Relaxed structures from a DFT study of the etch step HF(g) → F (on 1 Al) + H (on 1 O) (HF splitting its H-F bond, starting over Al and O) on bare α-Al2O3(1-102)

They can include metastable forms, forms that only their symmetry keeps from distorting, and reference structures, such as a clean host or a free molecule. Many lattices were held, and may come from another functional. Learned potentials proposed many of the starting structures, and made any amorphous part.

A slab (60 Al, 1 F, 1 H and 90 O atoms), relaxed in r2SCAN+rVV10 with the first 50 atoms held:
152
Lattice="10.7983 0 0 0.6738 11.2722 0 0 0 25" pbc="T T F"
O 1.942 0.214 6
O 6.597 0.615 6
O 8.556 2.468 6
O 2.412 2.869 6
O 4.371 4.723 6
O 9.026 5.123 6
O 10.985 6.977 6
O 4.841 7.378 6
O 6.8 9.231 6
O 0.657 9.632 6
Al 8.32 0.701 6.405
Al 1.066 1.7 6.405
Al 4.136 2.955 6.405
Al 7.68 3.955 6.405
Al 10.75 5.21 6.405
Al 3.495 6.209 6.405
Al 6.565 7.464 6.405
Al 10.109 8.464 6.405
Al 2.38 9.719 6.405
Al 5.924 10.718 6.405
O 10.227 0.906 6.92
O 4.373 1.151 6.92
O 6.042 3.16 6.92
O 10.987 3.405 6.92
O 1.858 5.415 6.92
O 6.802 5.66 6.92
O 8.472 7.669 6.92
O 2.617 7.914 6.92
O 4.287 9.924 6.92
O 9.231 10.169 6.92
Al 2.884 0.315 7.686
Al 6.163 1.457 7.686
Al 9.498 2.569 7.686
Al 1.979 3.712 7.686
Al 5.314 4.824 7.686
Al 8.592 5.966 7.686
Al 1.129 7.078 7.686
Al 4.408 8.221 7.686
Al 7.743 9.333 7.686
Al 11.021 10.475 7.686
O 7.975 1.323 8.135
O 1.775 1.754 8.135
O 3.791 3.577 8.135
O 8.389 4.008 8.135
O 10.404 5.831 8.135
O 4.204 6.263 8.135
O 6.22 8.086 8.135
O 10.818 8.517 8.135
O 2.035 10.34 8.135
O 6.633 10.772 8.135
O 5.487 1.721 9.404
O 10.095 2.151 9.415
O 1.304 3.978 9.415
O 5.91 4.411 9.405
O 7.917 6.235 9.412
O 1.725 6.659 9.413
O 3.729 8.487 9.414
O 8.339 8.916 9.41
O 10.346 10.744 9.413
O 4.149 11.168 9.412
Al 8.594 0.929 9.805
Al 1.106 2.052 9.804
Al 4.414 3.175 9.794
Al 7.719 4.304 9.803
Al 11.021 5.433 9.804
Al 3.534 6.564 9.803
Al 6.839 7.695 9.804
Al 10.149 8.819 9.805
Al 2.648 9.948 9.806
Al 5.961 11.073 9.805
O 7.096 0.094 10.49
O 1.231 0.346 10.499
O 2.913 2.352 10.502
O 7.848 2.599 10.493
O 9.523 4.601 10.498
O 3.667 4.855 10.499
O 5.338 6.86 10.502
O 10.281 7.106 10.496
O 1.154 9.114 10.497
O 6.091 9.362 10.494
Al 3.042 0.638 11.192
Al 6.363 1.751 11.194
Al 9.648 2.886 11.197
Al 2.172 4.018 11.192
Al 5.464 5.155 11.179
Al 8.778 6.277 11.182
Al 1.285 7.407 11.184
Al 4.594 8.536 11.188
Al 7.898 9.666 11.189
Al 11.2 10.794 11.195
O 5.284 3.223 11.538
O 4.847 0.546 11.574
O 9.443 0.975 11.593
O 0.669 2.8 11.587
O 7.271 5.056 11.576
O 1.095 5.476 11.583
O 3.094 7.305 11.583
O 7.703 7.737 11.572
O 9.709 9.561 11.58
O 3.511 9.986 11.583
O 9.401 5.881 12.845
O 2.354 0.939 12.855
O 6.928 1.383 12.87
O 8.973 3.194 12.86
O 2.816 3.632 12.872
O 4.761 5.413 12.884
O 0.625 7.699 12.86
O 5.21 8.124 12.854
O 7.229 9.959 12.857
O 1.023 10.386 12.859
Al 4.646 3.436 13.221
Al 5.484 0.192 13.33
Al 8.691 1.256 13.337
Al 1.236 2.349 13.303
Al 7.872 4.619 13.295
Al 0.402 5.756 13.293
Al 3.688 6.895 13.307
Al 7.035 8.029 13.293
Al 10.305 9.151 13.307
Al 2.838 10.255 13.313
O 4.669 1.798 14.046
O 6.34 3.85 14.048
O 7.169 6.321 14.039
O 10.559 1.552 14.085
O 0.529 4.043 14.059
O 2.219 6.031 14.088
O 8.822 8.31 14.067
O 2.966 8.543 14.083
O 4.632 10.567 14.07
O 9.569 10.812 14.079
Al 5.585 5.538 14.534
Al 3.079 0.987 14.582
Al 9.675 3.24 14.592
Al 2.366 4.236 14.552
Al 9.052 6.507 14.569
Al 1.32 7.762 14.591
Al 4.876 8.764 14.58
Al 7.934 10.015 14.59
Al 0.666 11.023 14.583
Al 6.552 2.037 14.949
O 6.382 0.21 15.004
O 8.34 2.088 15.006
O 2.207 2.49 15.001
O 8.808 4.742 14.976
O 10.78 6.582 14.982
O 4.646 6.969 14.979
O 6.596 8.83 14.986
O 11.244 9.247 14.99
O 2.396 11.103 14.986
O 4.136 4.345 15.138
H 4.483 3.656 15.759
F 5.769 2.662 16.353

A slab (60 Al, 1 F, 1 H and 90 O atoms), relaxed in r2SCAN+rVV10 with the first 50 atoms held:
152
Lattice="10.7983 0 0 0.6738 11.2722 0 0 0 25" pbc="T T F"
O 1.942 0.214 6
O 6.597 0.615 6
O 8.556 2.468 6
O 2.412 2.869 6
O 4.371 4.723 6
O 9.026 5.123 6
O 10.985 6.977 6
O 4.841 7.378 6
O 6.8 9.231 6
O 0.657 9.632 6
Al 8.32 0.701 6.405
Al 1.066 1.7 6.405
Al 4.136 2.955 6.405
Al 7.68 3.955 6.405
Al 10.75 5.21 6.405
Al 3.495 6.209 6.405
Al 6.565 7.464 6.405
Al 10.109 8.464 6.405
Al 2.38 9.719 6.405
Al 5.924 10.718 6.405
O 10.227 0.906 6.92
O 4.373 1.151 6.92
O 6.042 3.16 6.92
O 10.987 3.405 6.92
O 1.858 5.415 6.92
O 6.802 5.66 6.92
O 8.472 7.669 6.92
O 2.617 7.914 6.92
O 4.287 9.924 6.92
O 9.231 10.169 6.92
Al 2.884 0.315 7.686
Al 6.163 1.457 7.686
Al 9.498 2.569 7.686
Al 1.979 3.712 7.686
Al 5.314 4.824 7.686
Al 8.592 5.966 7.686
Al 1.129 7.078 7.686
Al 4.408 8.221 7.686
Al 7.743 9.333 7.686
Al 11.021 10.475 7.686
O 7.975 1.323 8.135
O 1.775 1.754 8.135
O 3.791 3.577 8.135
O 8.389 4.008 8.135
O 10.404 5.831 8.135
O 4.204 6.263 8.135
O 6.22 8.086 8.135
O 10.818 8.517 8.135
O 2.035 10.34 8.135
O 6.633 10.772 8.135
O 5.491 1.728 9.405
O 10.093 2.151 9.415
O 1.3 3.976 9.413
O 5.912 4.406 9.412
O 7.918 6.237 9.413
O 1.724 6.659 9.412
O 3.731 8.487 9.41
O 8.337 8.917 9.414
O 10.343 10.741 9.413
O 4.149 11.169 9.405
Al 8.597 0.928 9.804
Al 1.107 2.054 9.805
Al 4.407 3.181 9.803
Al 7.723 4.306 9.806
Al 11.025 5.435 9.805
Al 3.535 6.558 9.805
Al 6.835 7.693 9.803
Al 10.149 8.818 9.804
Al 2.654 9.945 9.805
Al 5.954 11.073 9.793
O 7.095 0.1 10.499
O 1.229 0.344 10.491
O 2.91 2.349 10.493
O 7.851 2.598 10.505
O 9.527 4.603 10.498
O 3.663 4.848 10.498
O 5.34 6.86 10.493
O 10.278 7.109 10.496
O 1.152 9.114 10.498
O 6.093 9.368 10.501
Al 3.018 0.644 11.195
Al 6.358 1.765 11.18
Al 9.669 2.893 11.194
Al 2.161 4.011 11.198
Al 5.469 5.151 11.185
Al 8.783 6.28 11.182
Al 1.286 7.404 11.187
Al 4.587 8.533 11.187
Al 7.894 9.665 11.189
Al 11.213 10.785 11.193
O 4.841 0.553 11.539
O 9.455 0.967 11.584
O 0.675 2.785 11.593
O 5.281 3.22 11.578
O 7.283 5.059 11.577
O 1.089 5.476 11.581
O 3.095 7.305 11.577
O 7.7 7.741 11.583
O 9.703 9.563 11.585
O 3.516 9.989 11.574
O 4.795 5.452 12.848
O 2.394 0.914 12.871
O 6.959 1.32 12.886
O 8.979 3.185 12.856
O 2.787 3.616 12.861
O 9.399 5.88 12.854
O 0.619 7.7 12.855
O 5.217 8.126 12.851
O 7.213 9.989 12.871
O 1.017 10.394 12.866
Al 5.368 0.138 13.22
Al 8.79 1.235 13.31
Al 1.321 2.322 13.34
Al 4.581 3.481 13.297
Al 7.894 4.646 13.295
Al 0.42 5.739 13.312
Al 3.686 6.89 13.304
Al 7.009 7.979 13.297
Al 10.325 9.141 13.296
Al 2.871 10.329 13.331
O 4.784 1.779 14.049
O 6.395 3.83 14.043
O 4.662 10.532 14.046
O 10.564 1.537 14.089
O 0.539 4.039 14.076
O 2.204 6.052 14.075
O 7.153 6.302 14.075
O 8.813 8.306 14.054
O 2.965 8.564 14.07
O 9.543 10.809 14.091
Al 6.61 2.075 14.536
Al 9.707 3.244 14.579
Al 2.437 4.238 14.594
Al 5.506 5.502 14.57
Al 9.058 6.498 14.584
Al 1.333 7.764 14.582
Al 4.857 8.756 14.578
Al 7.967 9.948 14.554
Al 0.687 11.004 14.598
Al 3.151 0.965 14.953
O 8.321 2.081 14.979
O 2.208 2.484 15.007
O 4.172 4.324 14.977
O 8.822 4.73 14.983
O 10.777 6.594 14.987
O 4.638 6.989 14.983
O 6.593 8.855 14.998
O 11.227 9.239 14.986
O 2.394 11.087 15.008
O 6.408 0.212 15.143
H 5.639 0.125 15.761
F 4.1 0.654 16.358

A slab (60 Al, 1 F, 1 H and 90 O atoms), relaxed in r2SCAN+rVV10 with the first 50 atoms held:
152
Lattice="10.7983 0 0 0.6738 11.2722 0 0 0 25" pbc="T T F"
O 1.942 0.214 6
O 6.597 0.615 6
O 8.556 2.468 6
O 2.412 2.869 6
O 4.371 4.723 6
O 9.026 5.123 6
O 10.985 6.977 6
O 4.841 7.378 6
O 6.8 9.231 6
O 0.657 9.632 6
Al 8.32 0.701 6.405
Al 1.066 1.7 6.405
Al 4.136 2.955 6.405
Al 7.68 3.955 6.405
Al 10.75 5.21 6.405
Al 3.495 6.209 6.405
Al 6.565 7.464 6.405
Al 10.109 8.464 6.405
Al 2.38 9.719 6.405
Al 5.924 10.718 6.405
O 10.227 0.906 6.92
O 4.373 1.151 6.92
O 6.042 3.16 6.92
O 10.987 3.405 6.92
O 1.858 5.415 6.92
O 6.802 5.66 6.92
O 8.472 7.669 6.92
O 2.617 7.914 6.92
O 4.287 9.924 6.92
O 9.231 10.169 6.92
Al 2.884 0.315 7.686
Al 6.163 1.457 7.686
Al 9.498 2.569 7.686
Al 1.979 3.712 7.686
Al 5.314 4.824 7.686
Al 8.592 5.966 7.686
Al 1.129 7.078 7.686
Al 4.408 8.221 7.686
Al 7.743 9.333 7.686
Al 11.021 10.475 7.686
O 7.975 1.323 8.135
O 1.775 1.754 8.135
O 3.791 3.577 8.135
O 8.389 4.008 8.135
O 10.404 5.831 8.135
O 4.204 6.263 8.135
O 6.22 8.086 8.135
O 10.818 8.517 8.135
O 2.035 10.34 8.135
O 6.633 10.772 8.135
O 5.484 1.725 9.412
O 10.098 2.152 9.412
O 1.303 3.977 9.415
O 5.909 4.407 9.41
O 7.917 6.233 9.411
O 1.724 6.661 9.412
O 3.729 8.485 9.41
O 8.338 8.916 9.411
O 10.346 10.743 9.413
O 4.149 11.171 9.41
Al 8.591 0.929 9.805
Al 1.111 2.051 9.807
Al 4.406 3.182 9.806
Al 7.72 4.304 9.804
Al 11.023 5.435 9.803
Al 3.533 6.559 9.803
Al 6.838 7.69 9.802
Al 10.148 8.818 9.801
Al 2.66 9.951 9.802
Al 5.954 11.073 9.803
O 7.091 0.097 10.493
O 1.239 0.346 10.508
O 2.911 2.346 10.508
O 7.851 2.598 10.493
O 9.527 4.604 10.494
O 3.659 4.853 10.495
O 5.338 6.858 10.493
O 10.277 7.11 10.495
O 1.157 9.118 10.498
O 6.09 9.361 10.49
Al 3.033 0.65 11.222
Al 6.347 1.769 11.185
Al 9.666 2.897 11.185
Al 2.161 4.019 11.196
Al 5.468 5.149 11.185
Al 8.778 6.275 11.183
Al 1.284 7.405 11.182
Al 4.596 8.525 11.18
Al 7.889 9.664 11.183
Al 11.213 10.786 11.188
O 4.842 0.544 11.582
O 9.458 0.969 11.577
O 0.676 2.787 11.59
O 5.272 3.23 11.573
O 7.28 5.052 11.576
O 1.086 5.481 11.579
O 3.091 7.312 11.584
O 7.698 7.733 11.575
O 9.707 9.562 11.576
O 3.523 9.985 11.565
O 6.965 1.384 12.844
O 8.987 3.195 12.849
O 0.611 7.709 12.85
O 7.209 9.955 12.847
O 2.366 0.886 12.936
O 2.786 3.621 12.856
O 4.799 5.454 12.852
O 9.394 5.885 12.852
O 5.199 8.133 12.854
O 1.046 10.396 12.868
Al 5.414 0.129 13.316
Al 8.754 1.265 13.283
Al 1.307 2.347 13.331
Al 4.596 3.497 13.302
Al 7.872 4.633 13.304
Al 0.404 5.741 13.304
Al 3.693 6.891 13.306
Al 7.015 7.999 13.297
Al 10.283 9.115 13.283
Al 2.887 10.289 13.271
O 9.556 10.808 14.037
O 10.572 1.533 14.07
O 4.745 1.811 14.051
O 6.387 3.811 14.071
O 0.528 4.049 14.065
O 2.195 6.067 14.065
O 7.145 6.301 14.068
O 8.809 8.308 14.06
O 2.943 8.593 14.103
O 4.595 10.54 14.082
Al 11.357 11.015 14.526
Al 6.611 1.995 14.585
Al 9.7 3.251 14.577
Al 2.429 4.253 14.584
Al 5.507 5.503 14.583
Al 9.042 6.502 14.581
Al 1.314 7.761 14.571
Al 4.874 8.761 14.589
Al 7.919 10.01 14.569
Al 3.242 1.07 14.907
O 6.391 0.223 14.961
O 8.346 2.08 14.974
O 2.18 2.501 14.987
O 4.155 4.342 14.981
O 8.817 4.735 14.983
O 10.767 6.601 14.983
O 4.624 6.995 14.983
O 6.595 8.831 14.982
O 11.232 9.257 14.993
O 2.298 11.12 15.116
H 2.493 10.577 15.89
F 3.729 0.662 16.466
